Relaxed structures: C2/m Sc2Si2O7(010) on P63mc BeO(10-10)

2 cells of Sc2Si2O7(010) on 5 of BeO(10-10), with [101] along [2-423]; the film is strained by +3.8% and −5.0% in the plane and +1.6% along its normal. The learned potential PET-MAD placed the film on the substrate, for up to three pairs of terminations. DFT then relaxed up to 6 Å on each side of the interface, with the rest of the substrate held and the rest of the film rigid, and the same atoms of each slab alone.

The strained slab of C2/m Sc2Si2O7(010) alone (70 O, 20 Sc and 20 Si atoms), relaxed in r2SCAN+rVV10:
110
Lattice="-5.3774 4.3662 0 -2.6887 -8.7324 0 0 0 33.6" pbc="T T F"
O -4.824 -5.485 6.734
O -7.321 -2.888 6.734
O -3.288 -0.705 6.734
O -6.168 1.064 6.734
Sc -6.745 -0.912 6.785
Sc -2.712 1.271 6.785
O -4.056 -3.095 7.853
O -5.4 3.454 7.853
Si -2.53 -8.027 8.027
Si -4.237 -4.713 8.027
Si -3.875 -1.477 8.027
Si -5.581 1.836 8.027
O -2.653 -5.12 8.248
O -5.458 -1.071 8.247
O -1.425 1.113 8.247
O -3.997 1.43 8.248
O -4.972 -5.18 9.417
O -7.172 -3.194 9.417
O -0.939 -2.996 9.417
O -3.139 -1.011 9.417
Sc -6.743 -0.909 9.83
Sc -2.71 1.274 9.83
Sc -6.073 -4.186 10.833
Sc -2.04 -2.002 10.833
O -2.492 -4.208 11.153
O -5.621 -1.981 11.154
O -1.588 0.202 11.154
O -3.837 2.342 11.153
Si -3.509 -7.99 12.483
O -3.386 -6.369 12.481
Si -3.259 -4.748 12.482
O -4.804 -4.264 12.483
O -7.342 -4.107 12.482
O -0.771 -2.081 12.483
O -3.309 -1.924 12.482
Si -4.854 -1.441 12.483
O -4.73 0.18 12.481
Si -4.604 1.802 12.482
O -2.508 -4.215 13.822
O -5.603 -1.974 13.824
O -1.57 0.209 13.824
O -3.853 2.334 13.822
Sc -6.073 -4.186 14.107
Sc -2.04 -2.002 14.107
Sc -6.743 -0.909 15.175
Sc -2.71 1.274 15.175
O -4.933 -5.248 15.46
O -7.215 -3.123 15.458
O -3.182 -0.94 15.458
O -6.277 1.301 15.46
Si -2.587 -8.023 16.799
O -4.131 -7.538 16.8
O -2.636 -5.199 16.8
Si -4.182 -4.716 16.8
O -4.058 -3.094 16.798
Si -3.931 -1.473 16.799
O -5.476 -0.989 16.8
O -3.981 1.351 16.8
Si -5.526 1.834 16.8
O -5.403 3.455 16.798
O -4.931 -5.249 18.141
O -7.213 -3.124 18.14
O -3.18 -0.941 18.14
O -6.275 1.301 18.141
Sc -6.745 -0.911 18.424
Sc -2.712 1.272 18.424
Sc -6.071 -4.184 19.492
Sc -2.038 -2.001 19.492
O -2.51 -4.214 19.775
O -5.605 -1.974 19.777
O -1.572 0.209 19.777
O -3.854 2.335 19.775
Si -3.509 -7.99 21.117
O -3.386 -6.369 21.115
Si -3.259 -4.748 21.116
O -4.804 -4.264 21.117
O -7.342 -4.107 21.117
O -0.771 -2.081 21.117
O -3.309 -1.924 21.117
Si -4.854 -1.441 21.117
O -4.73 0.18 21.115
Si -4.604 1.802 21.116
O -2.492 -4.209 22.445
O -5.621 -1.979 22.446
O -1.588 0.204 22.446
O -3.836 2.34 22.445
Sc -6.074 -4.185 22.767
Sc -2.04 -2.002 22.767
Sc -6.743 -0.908 23.772
Sc -2.71 1.275 23.772
O -4.982 -5.176 24.185
O -7.166 -3.194 24.185
O -0.948 -2.993 24.185
O -3.133 -1.011 24.185
O -2.657 -5.121 25.352
O -5.456 -1.065 25.352
O -1.423 1.118 25.352
O -4.001 1.428 25.352
Si -2.53 -8.025 25.573
Si -4.238 -4.712 25.572
Si -3.875 -1.476 25.573
Si -5.582 1.838 25.572
O -4.056 -3.094 25.739
O -5.4 3.455 25.739
Sc -6.746 -0.911 26.812
Sc -2.713 1.272 26.812
O -4.823 -5.484 26.864
O -7.322 -2.887 26.866
O -3.289 -0.704 26.866
O -6.167 1.065 26.864
